Relaxed structures: I4/mcm Nb5Si3(110) on I-42m NiSi3P4(102)

2 cells of Nb5Si3(110) on 1 of NiSi3P4(102), with [001] along [010]; the film is strained by +2.9% and +2.0% in the plane and −1.2% along its normal. The learned potential PET-MAD placed the film on the substrate, for up to three pairs of terminations. DFT then relaxed up to 6 Å on each side of the interface, with the rest of the substrate held and the rest of the film rigid, and the same atoms of each slab alone.

The interface (40 Nb, 13 Ni, 52 P and 63 Si atoms), relaxed in r2SCAN+rVV10:
168
Lattice="5.1548 0 0 0 14.6 0 0 0 50.4" pbc="T T F"
P 1.194 1.849 6.958
P 1.347 5.435 7.541
P 1.139 9.335 7.63
P 1.273 12.862 7.712
Si 0.567 0.312 8.347
Si 0.593 3.485 8.268
Ni 0.561 7.343 8.263
Si 0.396 11.055 8.815
Ni 2.15 1.862 9.262
P 3.755 3.537 9.448
Si 2.522 5.512 9.381
P 3.929 7.311 9.416
Si 2.401 8.995 9.393
P 3.768 0.256 9.477
Si 2.579 12.913 9.507
P 3.577 10.94 9.722
Ni 0.059 11.024 11.187
Si 5.069 0.112 11.322
P 1.27 1.906 11.28
Si 5.077 3.7 11.28
Si 0.009 7.294 11.311
P 1.24 9.179 11.338
P 1.217 12.854 11.346
P 1.344 5.462 11.385
Si 2.577 1.87 13.143
P 3.823 3.772 13.128
Ni 2.577 5.52 13.143
Si 2.577 9.17 13.143
P 3.91 11.01 13.066
Si 2.577 12.82 13.143
P 3.91 0.03 13.219
P 3.823 7.268 13.158
P 1.332 5.53 14.891
Ni 0 0.04 14.968
P 1.245 1.788 14.983
Si 0 3.69 14.968
Si 0 7.34 14.968
P 1.332 9.15 15.044
Si 0 10.99 14.968
P 1.245 12.892 14.953
P 3.91 0.05 16.716
Si 2.577 1.86 16.793
Si 2.577 5.51 16.793
P 3.823 7.412 16.778
Ni 2.577 9.16 16.793
P 3.823 10.908 16.808
Si 2.577 12.81 16.793
P 3.91 3.67 16.869
P 1.332 9.17 18.541
Si 0 0.03 18.618
P 1.245 1.932 18.603
Ni 0 3.68 18.618
P 1.245 5.428 18.633
Si 0 7.33 18.618
Si 0 10.98 18.618
P 1.332 12.79 18.694
Si 2.577 1.85 20.443
P 3.91 3.69 20.366
Si 2.577 5.5 20.443
Si 2.577 9.15 20.443
P 3.823 11.052 20.428
Ni 2.577 12.8 20.443
P 3.91 7.31 20.519
P 3.823 14.548 20.458
P 1.332 12.81 22.191
Si 0 0.02 22.268
P 1.332 1.83 22.344
Si 0 3.67 22.268
P 1.245 5.572 22.253
Ni 0 7.32 22.268
P 1.245 9.068 22.283
Si 0 10.97 22.268
P 3.91 7.33 24.016
P 3.823 0.092 24.078
Ni 2.577 1.84 24.093
P 3.823 3.588 24.108
Si 2.577 5.49 24.093
Si 2.577 9.14 24.093
Si 2.577 12.79 24.093
P 3.91 10.95 24.169
P 1.109 9.231 25.74
P 1.36 1.79 25.883
Si 0.025 3.628 25.899
Ni 0.029 11.059 25.87
P 1.308 5.479 26.022
Si 5.077 7.295 25.952
P 1.34 12.768 26.013
Si 5.149 14.598 25.985
Si 2.55 9.23 27.395
P 3.674 3.655 27.518
P 3.929 10.976 27.594
P 3.659 7.329 27.737
Si 2.568 1.76 27.864
Ni 2.439 5.489 27.903
Si 2.676 12.837 27.9
P 4.116 0.03 28.065
P 1.25 9.121 29.157
P 0.722 5.842 29.256
Si 4.019 4.719 29.436
Si 4.767 7.733 29.73
Si 4.475 10.262 29.723
P 1.577 2.241 29.829
P 1.568 12.779 29.844
Ni 0.411 0.187 30.061
Nb 1.975 4.679 30.988
Nb 4.499 2.743 31.074
Nb 1.821 10.44 31.097
Nb 4.438 12.332 31.152
Si 4.213 0.267 31.893
Si 1.947 7.552 31.927
Nb 4.536 6.084 31.979
Nb 4.377 9.062 32.085
Nb 1.9 1.689 32.239
Nb 1.867 13.413 32.246
Si 0.605 3.894 33.082
Si 3.228 3.88 33.106
Si 0.538 11.229 33.18
Si 3.172 11.244 33.18
Nb 4.488 1.764 34.109
Nb 1.918 6.016 34.066
Nb 1.859 9.084 34.076
Nb 4.457 13.378 34.117
Si 4.468 7.516 34.248
Si 1.872 0.262 34.376
Nb 1.898 2.863 35.195
Nb 4.489 4.94 35.16
Nb 4.442 10.134 35.201
Nb 1.876 12.274 35.227
Nb 0.588 0.258 36.621
Nb 3.181 0.257 36.62
Si 4.46 2.637 36.62
Si 1.886 5.177 36.621
Nb 0.604 7.557 36.62
Nb 3.165 7.558 36.621
Si 1.883 9.937 36.62
Si 4.464 12.477 36.621
Nb 1.885 2.854 38.048
Nb 4.463 4.96 38.048
Nb 4.462 10.154 38.048
Nb 1.886 12.26 38.048
Si 1.885 0.257 38.928
Si 4.463 7.557 38.928
Nb 4.461 1.79 39.131
Nb 1.887 6.027 39.133
Nb 1.883 9.09 39.131
Nb 4.465 13.327 39.133
Si 0.596 3.905 40.161
Si 3.172 3.906 40.161
Si 0.595 11.206 40.161
Si 3.173 11.205 40.161
Nb 1.883 1.728 41.039
Nb 4.463 6.085 41.037
Nb 4.46 9.028 41.039
Nb 1.885 13.385 41.037
Si 4.458 0.26 41.258
Si 1.88 7.56 41.258
Nb 4.462 2.837 42.285
Nb 1.885 4.984 42.282
Nb 1.885 10.137 42.285
Nb 4.462 12.284 42.282
Nb 0.604 0.256 43.472
Nb 3.163 0.257 43.474
Si 1.882 2.587 43.514
Si 4.461 5.231 43.513
Nb 0.586 7.557 43.474
Nb 3.182 7.556 43.472
Si 4.459 9.887 43.514
Si 1.883 12.531 43.513

The strained slab of I4/mcm Nb5Si3(110) alone (40 Nb and 24 Si atoms), relaxed in r2SCAN+rVV10:
64
Lattice="5.1548 0 0 0 14.6 0 0 0 25.6" pbc="T T F"
Nb 4.454 3 6.633
Nb 1.878 4.825 6.632
Nb 1.877 10.3 6.633
Nb 4.454 12.125 6.632
Si 4.455 0.262 7.159
Si 1.878 7.562 7.159
Nb 1.879 1.809 7.63
Nb 4.457 6.016 7.63
Nb 4.454 9.109 7.63
Nb 1.877 13.316 7.63
Si 0.589 3.912 8.635
Si 3.166 3.913 8.635
Si 0.588 11.212 8.635
Si 3.166 11.212 8.635
Nb 4.454 1.737 9.484
Nb 1.877 6.087 9.484
Nb 1.877 9.037 9.484
Nb 4.454 13.387 9.484
Si 1.877 0.262 9.742
Si 4.454 7.562 9.742
Nb 1.877 2.853 10.656
Nb 4.455 4.971 10.657
Nb 4.454 10.153 10.656
Nb 1.877 12.271 10.657
Nb 0.581 0.263 12.061
Nb 3.174 0.262 12.06
Si 4.453 2.642 12.06
Si 1.879 5.182 12.061
Nb 0.596 7.562 12.06
Nb 3.158 7.563 12.061
Si 1.875 9.942 12.06
Si 4.456 12.482 12.061
Nb 1.877 2.86 13.488
Nb 4.456 4.965 13.488
Nb 4.455 10.16 13.488
Nb 1.878 12.265 13.488
Si 1.878 0.262 14.368
Si 4.455 7.562 14.368
Nb 4.453 1.795 14.571
Nb 1.88 6.032 14.573
Nb 1.876 9.095 14.571
Nb 4.457 13.332 14.573
Si 0.588 3.91 15.601
Si 3.164 3.911 15.601
Si 0.587 11.211 15.601
Si 3.166 11.21 15.601
Nb 1.875 1.733 16.479
Nb 4.455 6.09 16.477
Nb 4.453 9.033 16.479
Nb 1.878 13.39 16.477
Si 4.45 0.265 16.698
Si 1.873 7.565 16.698
Nb 4.455 2.842 17.725
Nb 1.877 4.99 17.722
Nb 1.878 10.142 17.725
Nb 4.455 12.29 17.722
Nb 0.597 0.261 18.912
Nb 3.156 0.263 18.914
Nb 0.578 7.563 18.914
Nb 3.174 7.561 18.912
Si 1.874 2.592 18.954
Si 4.453 5.237 18.953
Si 4.452 9.892 18.954
Si 1.876 12.537 18.953

The interface (40 Nb, 13 Ni, 52 P and 63 Si atoms), relaxed in r2SCAN+rVV10:
168
Lattice="5.1548 0 0 0 14.6 0 0 0 50.4" pbc="T T F"
P 1.194 1.849 6.8
P 1.347 5.435 7.383
P 1.139 9.335 7.472
P 1.273 12.862 7.553
Si 0.593 3.485 8.11
Ni 0.561 7.343 8.104
Si 0.567 0.312 8.188
Si 0.396 11.055 8.656
Ni 2.15 1.862 9.103
Si 2.522 5.512 9.223
Si 2.401 8.995 9.235
P 3.768 0.256 9.319
P 3.755 3.537 9.29
P 3.929 7.311 9.257
Si 2.579 12.913 9.349
P 3.577 10.94 9.564
Ni 0.059 11.024 11.029
P 1.27 1.906 11.122
Si 5.077 3.7 11.121
Si 5.069 0.112 11.164
P 1.344 5.462 11.227
Si 0.009 7.294 11.153
P 1.24 9.179 11.179
P 1.217 12.854 11.187
P 3.91 11.01 12.908
Si 2.577 1.87 12.985
P 3.823 3.772 12.97
Ni 2.577 5.52 12.985
P 3.823 7.268 13
Si 2.577 9.17 12.985
Si 2.577 12.82 12.985
P 3.91 0.03 13.061
P 1.332 5.53 14.733
Ni 0 0.04 14.81
P 1.245 1.788 14.825
Si 0 3.69 14.81
Si 0 7.34 14.81
Si 0 10.99 14.81
P 1.245 12.892 14.795
P 1.332 9.15 14.886
P 3.91 0.05 16.558
Si 2.577 1.86 16.635
Si 2.577 5.51 16.635
P 3.823 7.412 16.62
Ni 2.577 9.16 16.635
P 3.823 10.908 16.65
Si 2.577 12.81 16.635
P 3.91 3.67 16.711
P 1.245 1.932 18.445
P 1.332 9.17 18.383
Si 0 0.03 18.46
Ni 0 3.68 18.46
P 1.245 5.428 18.475
Si 0 7.33 18.46
Si 0 10.98 18.46
P 1.332 12.79 18.536
P 3.91 3.69 20.208
Si 2.577 1.85 20.285
Si 2.577 5.5 20.285
Si 2.577 9.15 20.285
P 3.823 11.052 20.27
Ni 2.577 12.8 20.285
P 3.823 14.548 20.3
P 3.91 7.31 20.361
P 1.332 12.81 22.033
Si 0 0.02 22.11
Si 0 3.67 22.11
P 1.245 5.572 22.095
Ni 0 7.32 22.11
P 1.245 9.068 22.125
Si 0 10.97 22.11
P 1.332 1.83 22.186
P 3.823 0.092 23.92
Ni 2.577 1.84 23.935
P 3.823 3.588 23.95
Si 2.577 5.49 23.935
P 3.91 7.33 23.858
Si 2.577 9.14 23.935
Si 2.577 12.79 23.935
P 3.91 10.95 24.011
P 1.335 1.843 25.69
P 1.247 9.208 25.738
Ni 0.02 10.967 25.727
Si 0.004 0.019 25.777
Si 5.121 3.639 25.797
P 1.303 5.458 25.79
Si 5.152 7.309 25.773
P 1.263 12.711 25.758
Ni 2.565 5.494 27.516
Si 2.611 9.086 27.549
P 3.953 10.915 27.488
Si 2.667 12.76 27.516
P 3.75 3.715 27.596
P 3.834 7.215 27.619
P 3.941 0.019 27.721
Si 2.512 1.829 27.65
P 1.228 5.495 29.121
P 1.308 12.794 29.242
P 1.293 9.013 29.414
Si 0.045 10.913 29.412
P 1.173 1.849 29.517
Si 4.946 3.695 29.533
Ni 0.013 14.565 29.541
Si 4.887 7.293 29.639
Nb 2.965 5.471 31.229
Si 4.104 0.56 31.423
Si 1.817 3.11 31.38
Nb 0.402 5.467 31.412
Nb 2.833 12.816 31.381
Si 1.763 7.801 31.451
Si 4.063 10.414 31.453
Nb 0.232 12.768 31.499
Nb 4.278 8.003 32.495
Nb 1.6 0.722 32.6
Nb 4.251 2.941 32.57
Nb 1.617 10.196 32.642
Si 4.143 5.472 33.613
Si 1.652 12.764 33.677
Nb 1.644 3.999 33.859
Nb 1.649 6.889 33.886
Nb 4.218 11.284 33.882
Nb 4.218 14.234 33.873
Si 0.347 1.824 34.728
Si 2.922 1.818 34.717
Si 0.351 9.087 34.731
Si 2.927 9.085 34.718
Nb 4.214 3.938 35.764
Nb 4.223 6.986 35.767
Nb 1.643 11.208 35.774
Nb 1.632 14.304 35.78
Si 1.62 5.451 36.006
Si 4.223 12.758 35.999
Nb 4.213 0.757 36.853
Nb 1.637 2.862 36.854
Nb 1.636 8.057 36.853
Nb 4.214 10.162 36.854
Si 1.634 0.539 38.279
Si 4.216 3.079 38.28
Nb 0.34 5.46 38.28
Nb 2.933 5.459 38.279
Si 4.212 7.839 38.279
Si 1.638 10.379 38.28
Nb 0.356 12.759 38.279
Nb 2.917 12.76 38.28
Nb 4.216 0.725 39.661
Nb 1.639 2.892 39.661
Nb 1.639 8.025 39.661
Nb 4.217 10.192 39.661
Si 1.638 5.457 40.559
Si 4.215 12.757 40.559
Nb 4.218 3.976 40.834
Nb 4.217 6.945 40.833
Nb 1.64 11.276 40.834
Nb 1.639 14.245 40.833
Si 0.348 1.808 41.676
Si 2.925 1.809 41.677
Si 0.348 9.109 41.677
Si 2.926 9.108 41.676
Nb 1.635 3.894 42.692
Nb 1.635 7.022 42.689
Nb 4.213 11.194 42.692
Nb 4.213 14.322 42.689
Si 4.217 5.46 43.157
Si 1.64 12.76 43.157
Nb 1.634 0.916 43.693
Nb 4.212 2.692 43.695
Nb 4.212 8.216 43.693
Nb 1.635 9.992 43.695

The strained slab of I4/mcm Nb5Si3(110) alone (40 Nb and 24 Si atoms), relaxed in r2SCAN+rVV10:
64
Lattice="5.1548 0 0 0 14.6 0 0 0 25.6" pbc="T T F"
Si 4.23 0.458 6.654
Si 1.653 3.145 6.654
Nb 0.352 5.452 6.671
Nb 2.954 5.452 6.671
Si 1.653 7.758 6.654
Si 4.231 10.445 6.654
Nb 0.376 12.752 6.67
Nb 2.93 12.752 6.672
Nb 1.652 0.719 7.839
Nb 4.23 2.884 7.838
Nb 4.23 8.019 7.839
Nb 1.653 10.184 7.838
Si 4.229 5.451 8.919
Si 1.651 12.751 8.919
Nb 1.653 4.008 9.129
Nb 1.652 6.894 9.129
Nb 4.23 11.309 9.129
Nb 4.23 14.194 9.129
Si 0.364 1.801 9.972
Si 2.941 1.801 9.971
Si 0.364 9.101 9.971
Si 2.941 9.101 9.972
Nb 4.23 3.9 11.02
Nb 4.23 7.003 11.02
Nb 1.653 11.2 11.02
Nb 1.653 14.303 11.02
Si 1.652 5.451 11.263
Si 4.23 12.751 11.263
Nb 4.23 0.749 12.103
Nb 1.653 2.854 12.104
Nb 1.652 8.049 12.103
Nb 4.231 10.154 12.104
Si 1.651 0.531 13.529
Si 4.232 3.071 13.53
Nb 0.356 5.452 13.53
Nb 2.949 5.451 13.529
Si 4.228 7.831 13.529
Si 1.655 10.371 13.53
Nb 0.372 12.751 13.529
Nb 2.934 12.752 13.53
Nb 4.232 0.717 14.912
Nb 1.656 2.883 14.911
Nb 1.655 8.017 14.912
Nb 4.233 10.183 14.911
Si 1.654 5.449 15.809
Si 4.231 12.749 15.809
Nb 4.234 3.968 16.085
Nb 4.233 6.936 16.083
Nb 1.657 11.268 16.085
Nb 1.656 14.236 16.083
Si 0.364 1.8 16.926
Si 2.942 1.801 16.927
Si 0.364 9.101 16.927
Si 2.942 9.1 16.926
Nb 1.652 3.886 17.942
Nb 1.652 7.014 17.939
Nb 4.229 11.186 17.942
Nb 4.229 14.314 17.939
Si 4.234 5.452 18.408
Si 1.656 12.752 18.408
Nb 1.65 0.908 18.943
Nb 4.229 2.684 18.945
Nb 4.228 8.208 18.943
Nb 1.651 9.984 18.945

The interface (40 Nb, 13 Ni, 52 P and 63 Si atoms), relaxed in r2SCAN+rVV10:
168
Lattice="5.1548 0 0 0 14.6 0 0 0 50.4" pbc="T T F"
P 1.194 1.849 6.716
P 1.347 5.435 7.3
P 1.139 9.335 7.388
P 1.273 12.862 7.47
Si 0.593 3.485 8.026
Ni 0.561 7.343 8.021
Si 0.567 0.312 8.105
Si 0.396 11.055 8.573
Ni 2.15 1.862 9.02
Si 2.522 5.512 9.139
P 3.768 0.256 9.235
P 3.755 3.537 9.206
P 3.929 7.311 9.174
Si 2.401 8.995 9.151
Si 2.579 12.913 9.265
P 3.577 10.94 9.48
Ni 0.059 11.024 10.945
P 1.27 1.906 11.038
Si 5.077 3.7 11.038
Si 5.069 0.112 11.081
P 1.344 5.462 11.143
Si 0.009 7.294 11.069
P 1.24 9.179 11.096
P 1.217 12.854 11.104
P 3.91 11.01 12.825
Si 2.577 1.87 12.901
P 3.823 3.772 12.886
Ni 2.577 5.52 12.901
P 3.823 7.268 12.916
Si 2.577 9.17 12.901
Si 2.577 12.82 12.901
P 3.91 0.03 12.978
P 1.332 5.53 14.649
Ni 0 0.04 14.726
P 1.245 1.788 14.741
Si 0 3.69 14.726
Si 0 7.34 14.726
Si 0 10.99 14.726
P 1.245 12.892 14.711
P 1.332 9.15 14.803
P 3.91 0.05 16.474
P 3.823 7.412 16.536
Si 2.577 1.86 16.551
P 3.91 3.67 16.628
Si 2.577 5.51 16.551
Ni 2.577 9.16 16.551
P 3.823 10.908 16.566
Si 2.577 12.81 16.551
P 1.332 9.17 18.299
Si 0 0.03 18.376
P 1.245 1.932 18.361
Ni 0 3.68 18.376
P 1.245 5.428 18.391
Si 0 7.33 18.376
Si 0 10.98 18.376
P 1.332 12.79 18.453
P 3.91 3.69 20.124
Si 2.577 1.85 20.201
Si 2.577 5.5 20.201
Si 2.577 9.15 20.201
P 3.823 11.052 20.186
Ni 2.577 12.8 20.201
P 3.823 14.548 20.216
P 3.91 7.31 20.278
P 1.332 12.81 21.949
Si 0 0.02 22.026
Si 0 3.67 22.026
P 1.245 5.572 22.011
Ni 0 7.32 22.026
P 1.245 9.068 22.041
Si 0 10.97 22.026
P 1.332 1.83 22.102
P 3.823 0.092 23.836
P 3.91 7.33 23.774
Ni 2.577 1.84 23.851
P 3.823 3.588 23.866
Si 2.577 5.49 23.851
Si 2.577 9.14 23.851
P 3.91 10.95 23.927
Si 2.577 12.79 23.851
P 1.369 1.843 25.619
Si 5.146 7.336 25.635
P 1.218 9.241 25.639
Si 0.027 0.006 25.683
Si 5.151 3.644 25.709
P 1.3 5.472 25.727
Ni 5.154 10.994 25.665
P 1.276 12.716 25.711
Ni 2.628 5.48 27.391
P 3.72 7.31 27.361
P 3.943 10.96 27.441
Si 2.634 1.804 27.536
P 3.841 3.724 27.545
Si 2.504 9.221 27.501
Si 2.602 12.754 27.543
P 3.993 14.561 27.636
P 1.337 5.551 29.099
Si 5.091 7.325 29.068
P 1.38 1.883 29.342
Ni 0.298 14.572 29.266
Si 0.021 3.63 29.42
P 1.249 9.162 29.444
P 1.398 12.489 29.425
Si 4.817 10.97 29.622
Si 4.052 6.808 31.045
Si 4.113 14.043 30.973
Si 1.629 6.616 31.099
Si 1.508 14.037 31.089
Nb 0.338 1.666 31.717
Nb 2.836 11.859 31.728
Nb 2.617 8.93 31.837
Nb 0.193 4.595 31.943
Si 2.809 3.101 32.077
Si 0.226 10.442 32.088
Nb 2.824 0.533 32.975
Nb 0.229 7.818 32.997
Nb 2.868 5.626 33.077
Nb 0.203 13.013 33.057
Si 0.254 0.748 34.35
Si 2.796 12.77 34.335
Nb 1.533 3.109 34.398
Nb 4.12 3.099 34.395
Si 0.283 5.49 34.417
Si 2.821 8.027 34.381
Nb 1.532 10.403 34.393
Nb 4.096 10.39 34.379
Nb 2.827 0.5 35.796
Nb 2.815 5.689 35.828
Nb 0.232 7.816 35.816
Nb 0.235 12.991 35.806
Si 2.817 3.098 36.694
Si 0.239 10.398 36.694
Nb 0.242 1.591 36.903
Nb 0.236 4.606 36.903
Nb 2.82 8.891 36.903
Nb 2.814 11.906 36.903
Si 1.528 6.747 37.89
Si 4.105 6.749 37.889
Si 1.528 14.049 37.889
Si 4.105 14.047 37.89
Nb 2.819 1.59 38.876
Nb 2.814 4.606 38.876
Nb 0.242 8.89 38.876
Nb 0.237 11.906 38.876
Si 0.232 3.099 39.082
Si 2.809 10.399 39.082
Nb 0.237 0.506 39.98
Nb 0.236 5.692 39.978
Nb 2.815 7.807 39.98
Nb 2.813 12.992 39.978
Si 2.812 0.719 41.388
Nb 1.531 3.098 41.388
Nb 4.093 3.098 41.389
Si 2.807 5.475 41.389
Si 0.234 8.019 41.388
Nb 1.516 10.398 41.389
Nb 4.108 10.398 41.388
Si 0.23 12.775 41.389
Nb 0.24 0.56 42.726
Nb 0.243 5.638 42.727
Nb 2.817 7.86 42.726
Nb 2.821 12.938 42.727
Nb 2.819 1.738 43.743
Nb 2.815 4.463 43.742
Nb 0.242 9.038 43.743
Nb 0.237 11.764 43.742
Si 0.239 3.098 43.769
Si 2.816 10.398 43.769

The strained slab of I4/mcm Nb5Si3(110) alone (40 Nb and 24 Si atoms), relaxed in r2SCAN+rVV10:
64
Lattice="5.1548 0 0 0 14.6 0 0 0 25.92" pbc="T T F"
Si 1.56 6.768 6.537
Si 4.137 6.768 6.537
Si 1.559 14.068 6.537
Si 4.137 14.068 6.537
Nb 0.271 1.586 7.534
Nb 0.271 4.649 7.534
Nb 2.849 8.886 7.534
Nb 2.849 11.949 7.534
Si 2.849 3.117 7.603
Si 0.271 10.417 7.603
Nb 2.849 0.551 8.568
Nb 2.848 5.684 8.568
Nb 0.271 7.851 8.568
Nb 0.271 12.984 8.568
Si 0.271 0.721 9.98
Nb 1.547 3.118 9.975
Nb 4.15 3.118 9.975
Si 0.271 5.514 9.98
Si 2.849 8.021 9.98
Nb 1.572 10.418 9.975
Nb 4.124 10.418 9.975
Si 2.848 12.814 9.98
Nb 2.849 0.529 11.411
Nb 2.847 5.706 11.411
Nb 0.272 7.83 11.411
Nb 0.27 13.006 11.411
Si 2.848 3.118 12.285
Si 0.271 10.418 12.285
Nb 0.274 1.61 12.495
Nb 0.268 4.625 12.495
Nb 2.851 8.91 12.495
Nb 2.845 11.925 12.495
Si 1.559 6.767 13.482
Si 4.136 6.769 13.481
Si 1.559 14.069 13.481
Si 4.136 14.067 13.482
Nb 2.85 1.61 14.468
Nb 2.846 4.625 14.467
Nb 0.273 8.909 14.468
Nb 0.269 11.925 14.467
Si 0.263 3.118 14.674
Si 2.841 10.418 14.674
Nb 0.269 0.526 15.572
Nb 0.268 5.711 15.569
Nb 2.846 7.826 15.572
Nb 2.845 13.011 15.569
Si 2.843 0.738 16.979
Nb 1.562 3.117 16.979
Nb 4.125 3.118 16.981
Si 2.839 5.494 16.98
Si 0.266 8.038 16.979
Nb 1.547 10.418 16.981
Nb 4.139 10.417 16.979
Si 0.261 12.794 16.98
Nb 0.271 0.579 18.317
Nb 0.275 5.657 18.319
Nb 2.848 7.879 18.317
Nb 2.852 12.957 18.319
Nb 2.85 1.757 19.334
Nb 2.846 4.483 19.333
Nb 0.273 9.057 19.334
Nb 0.269 11.783 19.333
Si 0.27 3.117 19.36
Si 2.848 10.417 19.36
